Relaxed structures: P21/m V2O5(001) on R-3 SbI3(0001)

2 cells of V2O5(001) on 1 of SbI3(0001), with [1-10] along [1-210]; the film is strained by +4.7% and +3.0% in the plane and −3.0% along its normal. The learned potential PET-MAD placed the film on the substrate, for up to three pairs of terminations. DFT then relaxed up to 6 Å on each side of the interface, with the rest of the substrate held and the rest of the film rigid, and the same atoms of each slab alone.

The interface (18 I, 60 O, 6 Sb and 24 V atoms), relaxed in r2SCAN+rVV10:
108
Lattice="7.4315 0 0 -3.7157 6.4359 0 0 0 53.76" pbc="T T F"
I 1.218 2.159 6.954
I -2.451 4.308 6.953
I 1.245 6.409 6.954
Sb 0.005 0.001 8.735
Sb 0.004 4.295 8.696
I -1.205 2.13 10.48
I 2.479 4.321 10.478
I -1.262 6.42 10.484
I 4.919 0.023 13.819
I 1.276 2.164 13.819
I 4.952 4.249 13.819
Sb 3.716 2.145 15.562
Sb 0 4.291 15.623
I -1.237 2.187 17.366
I 2.44 4.271 17.366
I -1.203 6.413 17.366
I 4.894 4.3 20.645
I 1.201 2.093 20.665
I 1.252 6.431 20.711
Sb 3.712 6.425 22.447
Sb 3.685 2.151 22.469
I 6.159 2.153 24.096
I 2.488 0.079 24.239
I 2.568 4.278 24.296
O -0.012 0.608 26.542
O -1.931 3.965 26.542
O 3.58 2.777 27.862
O 1.723 5.985 27.866
V 6.989 0.432 28.039
V 5.125 3.666 28.036
O 6.14 2.082 28.573
O 4.279 5.298 28.606
O 1.344 1.425 28.679
O -0.516 4.643 28.683
V 2.692 2.105 29.263
V 0.833 5.321 29.266
O 3.816 0.76 29.589
O 1.956 3.974 29.593
O 6.584 0.184 30.185
O 4.727 3.401 30.182
V 5.868 2.038 30.534
V 4.011 5.258 30.55
O -0.212 2.728 31.109
O -2.067 5.947 31.119
O 2.397 2.082 31.212
O 0.54 5.301 31.213
V 3.372 0.518 31.781
V 1.512 3.733 31.78
O 4.952 1.382 31.899
O 3.093 4.595 31.907
O 0.021 0.58 33.242
O -1.837 3.797 33.242
O 3.016 0.349 33.292
O 1.158 3.567 33.292
O 3.67 2.799 34.641
O 1.812 6.017 34.641
V 7.089 0.426 34.767
V 5.231 3.644 34.767
O -1.211 2.101 35.347
O -3.069 5.319 35.347
O 1.391 1.516 35.402
O -0.467 4.734 35.402
V 2.752 2.115 36.032
V 0.894 5.333 36.032
O 3.864 0.758 36.37
O 2.006 3.976 36.37
O 6.636 0.186 36.94
O 4.778 3.404 36.94
V 5.887 2.051 37.281
V 4.029 5.269 37.281
O -0.181 2.642 37.911
O -2.039 5.86 37.911
O 2.422 2.059 37.964
O 0.565 5.277 37.964
V 3.415 0.515 38.545
V 1.557 3.733 38.545
O 4.973 1.363 38.674
O 3.115 4.581 38.674
O 0.055 0.599 40.025
O -1.803 3.817 40.025
O 3.049 0.368 40.075
O 1.191 3.586 40.075
O 3.703 2.818 41.424
O 1.845 6.036 41.424
V 7.127 0.427 41.54
V 5.27 3.645 41.54
O -1.17 2.104 42.122
O -3.028 5.322 42.122
O 1.422 1.446 42.209
O -0.436 4.663 42.209
V 2.777 2.113 42.786
V 0.919 5.331 42.786
O 3.886 0.778 43.09
O 2.029 3.996 43.09
O 6.745 0.228 43.748
O 4.887 3.446 43.748
V 5.999 2.106 44.064
V 4.141 5.324 44.064
O 2.519 2.119 44.723
O -0.094 2.786 44.672
O 0.661 5.337 44.723
O -1.952 6.004 44.672
V 3.516 0.552 45.311
V 1.658 3.77 45.311
O 5.081 1.415 45.422
O 3.223 4.633 45.422
O 3.171 0.352 46.816
O 1.313 3.57 46.816

The strained slab of P21/m V2O5(001) alone (60 O and 24 V atoms), relaxed in r2SCAN+rVV10:
84
Lattice="7.4315 0 0 -3.7157 6.4359 0 0 0 33.6" pbc="T T F"
O -0.058 0.637 6.654
O -1.916 3.855 6.654
O 3.588 2.777 8.033
O 1.73 5.995 8.033
V 7.01 0.443 8.157
V 5.153 3.661 8.157
O 6.145 2.089 8.73
O 4.287 5.307 8.73
O 1.337 1.42 8.803
O -0.521 4.638 8.802
V 2.69 2.091 9.399
V 0.832 5.309 9.399
O 3.808 0.751 9.733
O 1.95 3.969 9.733
O 6.596 0.205 10.345
O 4.738 3.423 10.345
V 6.005 1.845 10.676
V 4.147 5.062 10.676
O 2.404 2.087 11.347
O -0.167 2.687 11.254
O 0.546 5.305 11.346
O -2.025 5.904 11.254
V 3.387 0.54 11.918
V 1.529 3.758 11.918
O 4.949 1.41 12.044
O 3.091 4.628 12.043
O 3.028 0.363 13.43
O 0.033 0.593 13.379
O 1.17 3.581 13.43
O -1.825 3.811 13.379
O 3.682 2.812 14.779
O 1.824 6.03 14.779
V 7.101 0.44 14.905
V 5.243 3.658 14.905
O 1.403 1.53 15.54
O -1.199 2.115 15.485
O -0.455 4.748 15.54
O -3.057 5.333 15.485
V 2.764 2.128 16.169
V 0.906 5.346 16.169
O 3.876 0.772 16.508
O 2.018 3.99 16.508
O 6.648 0.2 17.078
O 4.79 3.418 17.078
V 5.899 2.065 17.418
V 4.041 5.283 17.418
O -0.169 2.656 18.049
O -2.027 5.874 18.049
O 2.434 2.073 18.101
O 0.576 5.291 18.101
V 3.427 0.529 18.683
V 1.569 3.747 18.683
O 4.985 1.377 18.812
O 3.127 4.595 18.812
O 3.061 0.382 20.213
O 0.067 0.613 20.163
O 1.203 3.6 20.213
O -1.791 3.83 20.163
O 3.715 2.832 21.562
O 1.857 6.05 21.562
V 7.139 0.441 21.678
V 5.282 3.659 21.678
O 1.434 1.459 22.346
O -1.158 2.118 22.26
O -0.424 4.677 22.346
O -3.015 5.335 22.26
V 2.789 2.127 22.924
V 0.931 5.345 22.924
O 3.898 0.792 23.228
O 2.041 4.01 23.228
O 6.757 0.242 23.886
O 4.899 3.46 23.886
V 6.011 2.119 24.202
V 4.153 5.337 24.202
O -0.082 2.8 24.81
O -1.94 6.018 24.81
O 2.531 2.133 24.861
O 0.673 5.351 24.861
V 3.528 0.566 25.449
V 1.67 3.784 25.449
O 5.093 1.429 25.559
O 3.235 4.647 25.559
O 3.183 0.365 26.953
O 1.325 3.583 26.953
